Relaxed structures from a DFT study of gaseous Ti(SMe)4; name: tetrakis(methanethiolato)titanium

They can include metastable forms and fragments. An ion may have rearranged or come apart. Learned potentials proposed many of the starting structures.

The neutral form of Ti(SMe)4 (4 C, 12 H, 4 S and 1 Ti atoms, singlet), relaxed in ωB97X-D3(BJ):
21
pbc="F F F"
Ti 0.032 0.162 0.02
C 2.535 1.757 0.934
S 0.817 1.635 1.525
H 3.168 2.014 1.795
H 2.612 2.542 0.171
H 2.884 0.806 0.511
C -2.263 -1.133 1.795
S -2.204 -0.025 0.353
H -3.264 -1.049 2.24
H -2.086 -2.172 1.484
H -1.514 -0.848 2.543
C -0.596 2.001 -1.964
S 0.68 0.707 -2.06
H -1.391 1.801 -2.692
H -0.138 2.98 -2.155
H -1.074 2.068 -0.965
C 0.301 -2.717 -0.813
S 1.066 -1.762 0.537
H -0.025 -3.686 -0.411
H -0.576 -2.204 -1.235
H 1.034 -2.878 -1.614

The cation of Ti(SMe)4 (4 C, 12 H, 4 S and 1 Ti atoms, charge +1, doublet), relaxed in ωB97X-D3(BJ):
21
pbc="F F F"
Ti 0.025 0.003 0.073
C 2.359 2.076 1.21
S 0.594 2.115 0.832
H 2.479 1.707 2.239
H 2.742 3.101 1.136
H 2.896 1.416 0.518
C -2.597 -1.588 1.316
S -2.169 -0.241 0.174
H -3.502 -1.282 1.856
H -2.813 -2.49 0.729
H -1.789 -1.777 2.032
C -0.591 1.814 -2.425
S 0.893 0.97 -1.824
H -0.866 1.357 -3.386
H -0.342 2.872 -2.577
H -1.438 1.731 -1.729
C 0.789 -2.435 -0.119
S 1.352 -1.33 1.209
H 0.221 -3.276 0.298
H 0.104 -1.952 -0.865
H 1.651 -2.791 -0.697

The anion of Ti(SMe)4 (4 C, 12 H, 4 S and 1 Ti atoms, charge -1, doublet), relaxed in ωB97X-D3(BJ):
21
pbc="F F F"
Ti -0.62 0.53 -0.356
C 1.629 1.428 1.816
S 0.28 2.285 0.943
H 2.145 2.147 2.472
H 2.361 1.012 1.109
H 1.244 0.605 2.435
C -2.546 -0.277 2.033
S -2.826 0.063 0.266
H -3.512 -0.467 2.525
H -1.901 -1.159 2.159
H -2.064 0.584 2.52
C 1.419 1.169 -2.703
S -0.389 0.959 -2.645
H 1.74 1.946 -1.993
H 1.718 1.474 -3.718
H 1.927 0.228 -2.448
C -0.184 -2.594 -0.964
S 0.648 -1.386 0.111
H 0.302 -3.577 -0.856
H -1.245 -2.689 -0.69
H -0.123 -2.279 -2.016

The neutral form of Ti(SMe)3 (3 C, 9 H, 3 S and 1 Ti atoms, doublet), relaxed in ωB97X-D3(BJ):
16
pbc="F F F"
Ti -0.056 0.335 0.647
C -2.444 1.533 0.615
S -1.478 1.283 2.134
H -1.997 1.048 -0.287
H -3.444 1.093 0.725
H -2.526 2.6 0.374
C 1.954 0.404 -1.945
S 0.316 1.064 -1.505
H 2.73 0.834 -1.299
H 2.161 0.678 -2.988
H 1.978 -0.689 -1.853
C 0.5 -2.124 1.048
S 1.642 -0.815 1.585
H -0.436 -1.748 0.543
H 0.134 -2.71 1.9
H 0.966 -2.784 0.305

The cation of Ti(SMe)3 (3 C, 9 H, 3 S and 1 Ti atoms, charge +1, singlet), relaxed in ωB97X-D3(BJ):
16
pbc="F F F"
Ti 0.761 0.439 0.395
C -1.728 0.611 0.491
S -0.675 2.066 0.725
H -1.162 -0.363 0.363
H -2.361 0.454 1.374
H -2.339 0.689 -0.418
C -0.247 0.321 -2.728
S 1.118 -0.228 -1.66
H -1.032 -0.447 -2.734
H 0.161 0.422 -3.742
H -0.645 1.287 -2.398
C 1.575 -1.131 2.116
S 2.596 0.262 1.58
H 0.624 -1.282 1.512
H 1.245 -1.021 3.157
H 2.109 -2.079 1.965

The anion of Ti(SMe)3 (3 C, 9 H, 3 S and 1 Ti atoms, charge -1, triplet), relaxed in ωB97X-D3(BJ):
16
pbc="F F F"
Ti -0.027 -0.034 0.72
C -1.635 -1.521 -0.785
S -2.366 -0.236 0.278
H -1.98 -2.526 -0.5
H -1.869 -1.347 -1.846
H -0.517 -1.572 -0.736
C 0.5 0.811 -2.48
S 1.158 1.342 -0.869
H 0.788 -0.226 -2.715
H 0.896 1.46 -3.277
H -0.599 0.882 -2.495
C 1.129 0.697 2.977
S 1.201 -1.056 2.492
H 0.568 1.353 2.259
H 2.134 1.139 3.034
H 0.62 0.832 3.943
